Relaxed structures: P63/mcm Hf5Ge3(10-10) on Pna21 CdP2(100)

2 cells of Hf5Ge3(10-10) on 3 of CdP2(100), with [0001] along [010]; the film is strained by −1.8% and −2.2% in the plane and +1.4% along its normal. The learned potential PET-MAD placed the film on the substrate, for up to three pairs of terminations. DFT then relaxed up to 6 Å on each side of the interface, with the rest of the substrate held and the rest of the film rigid, and the same atoms of each slab alone.

The interface (24 Cd, 24 Ge, 40 Hf and 48 P atoms), relaxed in r2SCAN+rVV10:
136
Lattice="0 5.4024 0 -15.5102 0 0 0 0 44.8" pbc="T T F"
P -10.988 2.498 6.658
P -5.818 2.498 6.658
P -0.648 2.498 6.658
Cd -12.715 0.645 6.943
Cd -7.545 0.645 6.943
Cd -2.375 0.645 6.943
P -12.099 3.843 7.95
P -6.929 3.843 7.95
P -1.759 3.843 7.95
P -14.8 1.497 8.102
P -9.63 1.497 8.102
P -4.46 1.497 8.102
P -13.722 3.017 9.208
P -8.552 3.017 9.208
P -3.382 3.017 9.208
Cd -15.496 4.845 9.549
Cd -10.326 4.845 9.549
Cd -5.156 4.845 9.549
Cd -12.922 2.16 11.442
Cd -7.752 2.16 11.442
Cd -2.582 2.16 11.442
P -11.135 0.318 11.777
P -5.965 0.318 11.777
P -0.795 0.318 11.777
P -12.153 4.176 12.9
P -6.983 4.176 12.9
P -1.813 4.176 12.9
P -14.738 1.226 13.025
P -9.568 1.226 13.025
P -4.398 1.226 13.025
P -13.72 5.085 14.148
P -8.55 5.085 14.148
P -3.38 5.085 14.148
Cd -15.507 3.242 14.483
Cd -10.337 3.242 14.483
Cd -5.167 3.242 14.483
Cd -12.922 0.541 16.401
Cd -7.752 0.541 16.401
Cd -2.582 0.541 16.401
P -11.135 2.384 16.736
P -5.965 2.384 16.736
P -0.795 2.384 16.736
P -12.153 3.927 17.86
P -6.983 3.927 17.86
P -1.813 3.927 17.86
P -14.738 1.475 17.984
P -9.568 1.475 17.984
P -4.398 1.475 17.984
P -13.72 3.019 19.108
P -8.55 3.019 19.108
P -3.38 3.019 19.108
Cd -15.507 4.861 19.443
Cd -10.337 4.861 19.443
Cd -5.167 4.861 19.443
Cd -2.371 1.564 20.9
Cd -7.668 2.09 21.287
Cd -12.912 2.303 21.458
P -5.796 0.418 21.623
P -10.871 0.691 21.667
P -0.402 0.337 21.828
P -6.739 4.125 22.544
P -12.168 4.632 22.486
P -4.123 1.324 22.752
P -9.164 1.167 23.232
Cd -0.739 2.236 23.523
P -1.14 4.779 23.706
P -8.461 4.588 23.803
P -13.543 2.076 24.017
Cd -10.686 3.252 24.104
Cd -4.978 3.266 24.056
P -3.318 5.348 24.242
P -13.261 5.341 24.326
Hf -14.96 3.459 25.809
Hf -9.274 0.648 25.888
Hf -1.526 0.663 26.034
Hf -7.279 3.389 25.982
Hf -12.21 1.933 26.275
Hf -4.361 1.94 26.538
Hf -4.362 4.637 26.539
Hf -12.141 4.674 26.546
Ge -6.754 0.653 26.789
Ge -1.98 3.323 26.811
Ge -9.799 3.295 26.894
Ge -14.527 0.701 26.952
Ge -10.649 0.665 28.416
Ge -13.652 3.284 28.382
Ge -5.893 3.321 28.445
Ge -2.887 0.608 28.462
Hf -8.262 1.976 28.827
Hf -8.281 4.682 28.785
Hf -0.5 4.681 28.819
Hf -0.527 1.989 28.852
Hf -13.12 0.602 29.412
Hf -5.397 0.626 29.374
Hf -11.171 3.339 29.372
Hf -3.392 3.318 29.375
Ge -15.177 0.618 31.136
Hf -10.263 0.637 31.135
Ge -7.422 0.618 31.136
Hf -2.508 0.637 31.135
Hf -14.04 3.318 31.136
Ge -9.127 3.342 31.135
Hf -6.285 3.318 31.136
Ge -1.371 3.342 31.135
Hf -13.143 0.619 32.908
Hf -5.387 0.619 32.908
Hf -11.16 3.333 32.909
Hf -3.405 3.333 32.909
Hf -8.272 1.978 33.436
Hf -0.517 1.978 33.436
Hf -8.273 4.679 33.443
Hf -0.518 4.679 33.443
Ge -10.645 0.632 33.86
Ge -2.89 0.632 33.86
Ge -13.657 3.325 33.86
Ge -5.902 3.325 33.86
Ge -14.529 0.628 35.38
Ge -6.774 0.628 35.38
Ge -9.776 3.327 35.379
Ge -2.021 3.327 35.379
Hf -12.152 1.976 35.81
Hf -4.397 1.976 35.81
Hf -12.152 4.676 35.805
Hf -4.397 4.676 35.805
Hf -9.252 0.625 36.404
Hf -1.497 0.625 36.404
Hf -15.053 3.329 36.402
Hf -7.298 3.329 36.402
Hf -14.05 0.628 38.021
Hf -6.295 0.628 38.021
Hf -10.258 3.327 38.018
Hf -2.503 3.327 38.018
Ge -11.268 0.623 38.139
Ge -3.513 0.623 38.139
Ge -13.039 3.33 38.138
Ge -5.284 3.33 38.138

The strained slab of P63/mcm Hf5Ge3(10-10) alone (24 Ge and 40 Hf atoms), relaxed in r2SCAN+rVV10:
64
Lattice="0 5.4024 0 -15.5102 0 0 0 0 25.6" pbc="T T F"
Hf -9.298 0.637 6.797
Hf -1.543 0.636 6.796
Hf -14.806 3.339 6.797
Hf -7.051 3.34 6.797
Hf -12.052 1.988 7.246
Hf -4.297 1.988 7.244
Hf -12.052 4.689 7.247
Hf -4.297 4.689 7.249
Ge -14.449 0.638 7.291
Ge -6.694 0.639 7.291
Ge -9.655 3.338 7.291
Ge -1.9 3.337 7.292
Ge -10.571 0.638 9.196
Ge -2.816 0.639 9.196
Ge -13.532 3.337 9.197
Ge -5.777 3.337 9.197
Hf -8.175 1.988 9.491
Hf -0.419 1.988 9.491
Hf -8.174 4.689 9.485
Hf -0.419 4.689 9.485
Hf -13.093 0.636 10.036
Hf -5.338 0.635 10.037
Hf -11.011 3.34 10.037
Hf -3.256 3.34 10.037
Ge -15.077 0.628 11.846
Hf -10.163 0.646 11.845
Ge -7.322 0.628 11.846
Hf -2.408 0.646 11.845
Hf -13.94 3.328 11.846
Hf -6.185 3.328 11.846
Ge -9.027 3.351 11.845
Ge -1.272 3.351 11.845
Hf -13.043 0.629 13.619
Hf -5.287 0.629 13.619
Hf -11.06 3.343 13.619
Hf -3.304 3.343 13.619
Hf -8.172 1.988 14.146
Hf -0.417 1.988 14.146
Hf -8.173 4.689 14.153
Hf -0.418 4.689 14.153
Ge -10.545 0.642 14.57
Ge -2.79 0.642 14.57
Ge -13.557 3.334 14.57
Ge -5.802 3.334 14.57
Ge -14.429 0.638 16.09
Ge -6.674 0.638 16.09
Ge -9.676 3.337 16.089
Ge -1.921 3.337 16.089
Hf -12.052 1.985 16.52
Hf -4.297 1.985 16.52
Hf -12.052 4.686 16.515
Hf -4.297 4.686 16.515
Hf -9.152 0.635 17.114
Hf -1.397 0.635 17.114
Hf -14.954 3.338 17.112
Hf -7.198 3.338 17.112
Hf -13.95 0.638 18.731
Hf -6.195 0.638 18.731
Hf -10.158 3.337 18.729
Hf -2.403 3.337 18.729
Ge -11.168 0.632 18.849
Ge -3.413 0.632 18.849
Ge -12.939 3.34 18.848
Ge -5.184 3.34 18.848

The interface (24 Cd, 24 Ge, 40 Hf and 48 P atoms), relaxed in r2SCAN+rVV10:
136
Lattice="0 5.4024 0 -15.5102 0 0 0 0 46.08" pbc="T T F"
P -10.988 2.498 7.12
P -5.818 2.498 7.12
P -0.648 2.498 7.12
Cd -12.715 0.645 7.406
Cd -7.545 0.645 7.406
Cd -2.375 0.645 7.406
P -12.099 3.843 8.413
P -6.929 3.843 8.413
P -1.759 3.843 8.413
P -14.8 1.497 8.565
P -9.63 1.497 8.565
P -4.46 1.497 8.565
P -13.722 3.017 9.671
P -8.552 3.017 9.671
P -3.382 3.017 9.671
Cd -15.496 4.845 10.011
Cd -10.326 4.845 10.011
Cd -5.156 4.845 10.011
Cd -12.922 2.16 11.904
Cd -7.752 2.16 11.904
Cd -2.582 2.16 11.904
P -11.135 0.318 12.239
P -5.965 0.318 12.239
P -0.795 0.318 12.239
P -12.153 4.176 13.363
P -6.983 4.176 13.363
P -1.813 4.176 13.363
P -14.738 1.226 13.488
P -9.568 1.226 13.488
P -4.398 1.226 13.488
P -13.72 5.085 14.611
P -8.55 5.085 14.611
P -3.38 5.085 14.611
Cd -15.507 3.242 14.946
Cd -10.337 3.242 14.946
Cd -5.167 3.242 14.946
Cd -12.922 0.541 16.864
Cd -7.752 0.541 16.864
Cd -2.582 0.541 16.864
P -11.135 2.384 17.199
P -5.965 2.384 17.199
P -0.795 2.384 17.199
P -12.153 3.927 18.323
P -6.983 3.927 18.323
P -1.813 3.927 18.323
P -14.738 1.475 18.447
P -9.568 1.475 18.447
P -4.398 1.475 18.447
P -13.72 3.019 19.571
P -8.55 3.019 19.571
P -3.38 3.019 19.571
Cd -15.507 4.861 19.906
Cd -10.337 4.861 19.906
Cd -5.167 4.861 19.906
Cd -7.561 2.005 21.643
P -11.194 0.591 21.88
Cd -13.136 2.254 21.876
Cd -2.659 2.17 21.979
P -5.853 0.201 22.304
P -0.799 0.306 22.274
P -12.187 4.416 22.934
P -9.56 1.371 23.107
P -7.306 4.213 23.119
P -1.753 4.144 23.446
P -14.731 1.216 23.554
P -4.381 1.079 23.735
Cd -10.487 3.343 24.399
P -8.737 5.285 24.426
P -13.237 5.29 24.606
P -3.491 4.76 24.782
Cd -6.35 2.673 24.881
Cd -15.403 3.233 24.979
Ge -2.176 2.374 26.583
Hf -4.59 1.071 26.694
Ge -9.949 2.257 26.674
Ge -6.917 5.117 26.721
Hf -12.393 1.029 26.853
Hf -12.497 3.748 26.88
Ge -14.845 5.208 26.91
Hf -4.53 3.772 26.962
Hf -9.506 4.998 27.09
Hf -1.847 5.1 27.156
Hf -7.495 2.415 27.731
Hf -15.286 2.409 27.831
Ge -11.345 5.078 29.192
Ge -3.622 5.131 29.239
Ge -13.043 2.375 29.294
Hf -10.247 2.389 29.345
Ge -5.306 2.356 29.268
Hf -2.505 2.407 29.321
Hf -14.151 5.077 29.408
Hf -6.456 5.083 29.362
Hf -9.282 5.08 30.992
Hf -1.526 5.087 30.993
Hf -15.064 2.381 31.104
Hf -7.309 2.38 31.085
Hf -12.169 1.03 31.602
Hf -4.414 1.03 31.602
Hf -12.171 3.731 31.609
Hf -4.416 3.731 31.609
Ge -9.796 2.377 32.017
Ge -2.041 2.377 32.017
Ge -14.546 5.089 32.017
Ge -6.791 5.089 32.017
Ge -10.669 5.09 33.55
Ge -2.914 5.09 33.55
Ge -13.675 2.376 33.551
Ge -5.92 2.376 33.551
Hf -8.293 1.029 33.967
Hf -0.538 1.029 33.967
Hf -8.295 3.73 33.959
Hf -0.539 3.73 33.959
Hf -11.18 2.385 34.491
Hf -3.425 2.385 34.491
Hf -13.165 5.075 34.495
Hf -5.41 5.075 34.495
Hf -14.036 2.372 36.26
Ge -9.162 2.384 36.278
Hf -6.281 2.372 36.26
Ge -1.407 2.384 36.278
Ge -15.183 5.078 36.278
Hf -10.3 5.09 36.256
Ge -7.428 5.078 36.278
Hf -2.545 5.09 36.256
Hf -11.183 2.382 38.082
Hf -3.428 2.382 38.082
Hf -13.167 5.075 38.082
Hf -5.412 5.075 38.082
Hf -8.285 1.031 38.589
Hf -0.53 1.031 38.589
Hf -8.302 3.727 38.594
Hf -0.547 3.727 38.594
Ge -13.682 2.379 39.034
Ge -5.927 2.379 39.034
Ge -10.665 5.088 39.023
Ge -2.909 5.088 39.023

The strained slab of P63/mcm Hf5Ge3(10-10) alone (24 Ge and 40 Hf atoms), relaxed in r2SCAN+rVV10:
64
Lattice="0 5.4024 0 -15.5102 0 0 0 0 25.6" pbc="T T F"
Ge -9.869 2.372 6.564
Ge -2.114 2.372 6.564
Ge -14.569 5.076 6.564
Ge -6.814 5.076 6.564
Hf -12.218 1.021 7.025
Hf -4.463 1.021 7.025
Hf -12.22 3.723 7.018
Hf -4.465 3.723 7.018
Hf -15.112 2.373 7.497
Hf -7.357 2.373 7.497
Hf -9.326 5.072 7.497
Hf -1.571 5.072 7.497
Ge -13.081 2.377 9.306
Hf -10.207 2.37 9.331
Ge -5.326 2.377 9.306
Hf -2.452 2.37 9.331
Hf -14.231 5.076 9.331
Ge -11.356 5.07 9.306
Hf -6.476 5.076 9.331
Ge -3.601 5.07 9.306
Hf -15.107 2.376 11.089
Hf -7.352 2.376 11.089
Hf -9.33 5.071 11.088
Hf -1.575 5.071 11.088
Hf -12.216 1.021 11.616
Hf -4.461 1.021 11.616
Hf -12.218 3.722 11.623
Hf -4.463 3.722 11.623
Ge -9.844 2.368 12.031
Ge -2.088 2.368 12.031
Ge -14.593 5.081 12.031
Ge -6.838 5.081 12.031
Ge -13.722 2.368 13.565
Ge -5.967 2.368 13.565
Ge -10.716 5.082 13.564
Ge -2.961 5.082 13.564
Hf -8.34 1.021 13.981
Hf -0.585 1.021 13.981
Hf -8.342 3.722 13.973
Hf -0.587 3.722 13.973
Hf -11.227 2.377 14.505
Hf -3.472 2.377 14.505
Hf -13.213 5.067 14.508
Hf -5.457 5.067 14.508
Hf -14.084 2.364 16.274
Ge -9.209 2.376 16.292
Hf -6.328 2.364 16.274
Ge -1.454 2.376 16.292
Ge -15.23 5.07 16.292
Hf -10.347 5.082 16.27
Ge -7.475 5.07 16.292
Hf -2.592 5.082 16.27
Hf -11.23 2.373 18.096
Hf -3.475 2.373 18.096
Hf -13.214 5.067 18.096
Hf -5.459 5.067 18.096
Hf -8.332 1.023 18.603
Hf -0.577 1.023 18.603
Hf -8.35 3.719 18.608
Hf -0.595 3.719 18.608
Ge -13.729 2.371 19.048
Ge -5.974 2.371 19.048
Ge -10.712 5.08 19.037
Ge -2.957 5.08 19.037

The interface (24 Cd, 24 Ge, 40 Hf and 48 P atoms), relaxed in r2SCAN+rVV10:
136
Lattice="0 5.4024 0 -15.5102 0 0 0 0 44.8" pbc="T T F"
P -10.988 2.498 6.7
P -5.818 2.498 6.7
P -0.648 2.498 6.7
Cd -12.715 0.645 6.986
Cd -7.545 0.645 6.986
Cd -2.375 0.645 6.986
P -12.099 3.843 7.993
P -6.929 3.843 7.993
P -1.759 3.843 7.993
P -14.8 1.497 8.145
P -9.63 1.497 8.145
P -4.46 1.497 8.145
P -13.722 3.017 9.251
P -8.552 3.017 9.251
P -3.382 3.017 9.251
Cd -15.496 4.845 9.591
Cd -10.326 4.845 9.591
Cd -5.156 4.845 9.591
Cd -12.922 2.16 11.485
Cd -7.752 2.16 11.485
Cd -2.582 2.16 11.485
P -11.135 0.318 11.819
P -5.965 0.318 11.819
P -0.795 0.318 11.819
P -12.153 4.176 12.943
P -6.983 4.176 12.943
P -1.813 4.176 12.943
P -14.738 1.226 13.068
P -9.568 1.226 13.068
P -4.398 1.226 13.068
P -13.72 5.085 14.191
P -8.55 5.085 14.191
P -3.38 5.085 14.191
Cd -15.507 3.242 14.526
Cd -10.337 3.242 14.526
Cd -5.167 3.242 14.526
Cd -12.922 0.541 16.444
Cd -7.752 0.541 16.444
Cd -2.582 0.541 16.444
P -11.135 2.384 16.779
P -5.965 2.384 16.779
P -0.795 2.384 16.779
P -12.153 3.927 17.903
P -6.983 3.927 17.903
P -1.813 3.927 17.903
P -14.738 1.475 18.027
P -9.568 1.475 18.027
P -4.398 1.475 18.027
P -13.72 3.019 19.151
P -8.55 3.019 19.151
P -3.38 3.019 19.151
Cd -15.507 4.861 19.486
Cd -10.337 4.861 19.486
Cd -5.167 4.861 19.486
Cd -2.377 2.034 21.241
Cd -7.865 2.246 21.396
P -6.191 0.326 21.573
Cd -13.022 2.108 21.615
P -11.261 0.183 21.82
P -0.666 0.213 21.857
P -4.453 1.203 22.558
P -1.773 4.009 22.818
P -7.245 4.313 22.834
P -9.682 1.308 22.866
P -11.936 4.062 23.255
P -14.761 1.065 23.382
P -3.467 5.048 23.697
Cd -5.332 3.154 23.998
P -13.964 4.504 24.064
P -8.519 0.132 24.275
Cd -9.847 2.866 24.864
Cd -2.076 1.62 25.064
Hf -15.007 2.459 25.928
Ge -12.355 2.214 26.072
Hf -11.26 5.042 26.096
Hf -7.407 1.836 26.202
Ge -4.669 1.982 26.294
Ge -6.282 4.66 26.28
Hf -3.546 4.66 26.258
Ge -14.097 5.136 26.275
Hf -2.566 2.122 27.95
Hf -10.307 2.179 27.858
Hf -8.34 4.773 27.939
Hf -0.622 4.889 27.901
Hf -13.178 3.56 28.376
Hf -13.171 0.87 28.477
Hf -5.455 0.723 28.551
Hf -5.444 3.428 28.564
Ge -0.04 2.203 28.783
Ge -10.835 4.879 28.839
Ge -7.836 2.089 28.888
Ge -3.072 4.806 28.918
Ge -3.922 2.117 30.446
Ge -11.693 2.172 30.4
Ge -14.688 4.844 30.398
Ge -6.978 4.821 30.443
Hf -9.34 0.785 30.816
Hf -1.538 0.793 30.796
Hf -9.338 3.489 30.819
Hf -1.546 3.49 30.828
Hf -14.192 2.132 31.355
Hf -6.437 2.132 31.355
Hf -12.21 4.847 31.356
Hf -4.455 4.847 31.356
Hf -11.313 2.149 33.129
Ge -8.471 2.13 33.13
Hf -3.558 2.149 33.129
Ge -0.716 2.13 33.13
Hf -15.09 4.83 33.13
Hf -7.335 4.83 33.13
Ge -10.176 4.854 33.129
Ge -2.421 4.854 33.129
Hf -14.211 2.133 34.898
Hf -6.456 2.133 34.898
Hf -12.194 4.845 34.898
Hf -4.439 4.845 34.898
Hf -9.325 0.788 35.484
Hf -1.57 0.788 35.484
Hf -9.325 3.49 35.476
Hf -1.57 3.49 35.476
Ge -11.718 2.147 35.787
Ge -3.963 2.147 35.787
Ge -14.686 4.836 35.789
Ge -6.931 4.836 35.789
Ge -7.835 2.14 37.536
Ge -0.08 2.14 37.536
Ge -10.811 4.843 37.539
Ge -3.056 4.843 37.539
Hf -13.202 0.787 37.76
Hf -5.447 0.787 37.76
Hf -13.2 3.489 37.775
Hf -5.445 3.489 37.775
Hf -10.431 2.145 38.221
Hf -2.676 2.145 38.221
Hf -8.217 4.841 38.224
Hf -0.462 4.841 38.224

The strained slab of P63/mcm Hf5Ge3(10-10) alone (24 Ge and 40 Hf atoms), relaxed in r2SCAN+rVV10:
64
Lattice="0 5.4024 0 -15.5102 0 0 0 0 25.6" pbc="T T F"
Ge -12.356 2.156 6.731
Ge -4.601 2.156 6.731
Ge -14.061 4.859 6.733
Ge -6.306 4.859 6.733
Hf -15.138 2.157 6.901
Hf -7.383 2.157 6.901
Hf -11.279 4.858 6.901
Hf -3.524 4.858 6.901
Hf -10.309 2.156 8.495
Hf -2.554 2.156 8.495
Hf -8.353 4.858 8.495
Hf -0.598 4.858 8.495
Hf -13.208 0.806 9.084
Hf -5.453 0.806 9.084
Hf -13.208 3.507 9.082
Hf -5.453 3.507 9.082
Ge -7.833 2.158 9.523
Ge -0.078 2.158 9.523
Ge -10.829 4.857 9.524
Ge -3.074 4.857 9.524
Ge -11.7 2.16 11.03
Ge -3.945 2.16 11.029
Ge -14.716 4.854 11.03
Ge -6.961 4.854 11.03
Hf -9.33 0.806 11.451
Hf -1.575 0.806 11.451
Hf -9.331 3.507 11.458
Hf -1.576 3.507 11.458
Hf -14.199 2.149 11.981
Hf -6.444 2.149 11.981
Hf -12.217 4.864 11.982
Hf -4.462 4.864 11.982
Ge -8.478 2.148 13.756
Ge -0.723 2.148 13.756
Hf -11.32 2.166 13.756
Hf -3.564 2.166 13.756
Hf -15.097 4.848 13.757
Hf -7.341 4.848 13.757
Ge -10.183 4.871 13.755
Ge -2.428 4.871 13.755
Hf -14.218 2.151 15.525
Hf -6.463 2.151 15.525
Hf -12.201 4.862 15.525
Hf -4.446 4.862 15.525
Hf -9.332 0.806 16.11
Hf -1.577 0.806 16.11
Hf -9.332 3.507 16.102
Hf -1.577 3.507 16.102
Ge -11.725 2.164 16.414
Ge -3.97 2.164 16.414
Ge -14.693 4.854 16.415
Ge -6.938 4.854 16.415
Ge -7.842 2.158 18.163
Ge -0.087 2.158 18.163
Ge -10.818 4.86 18.165
Ge -3.063 4.86 18.165
Hf -13.209 0.805 18.387
Hf -5.454 0.805 18.387
Hf -13.207 3.507 18.401
Hf -5.451 3.507 18.401
Hf -10.438 2.162 18.847
Hf -2.683 2.162 18.847
Hf -8.224 4.858 18.85
Hf -0.469 4.858 18.85
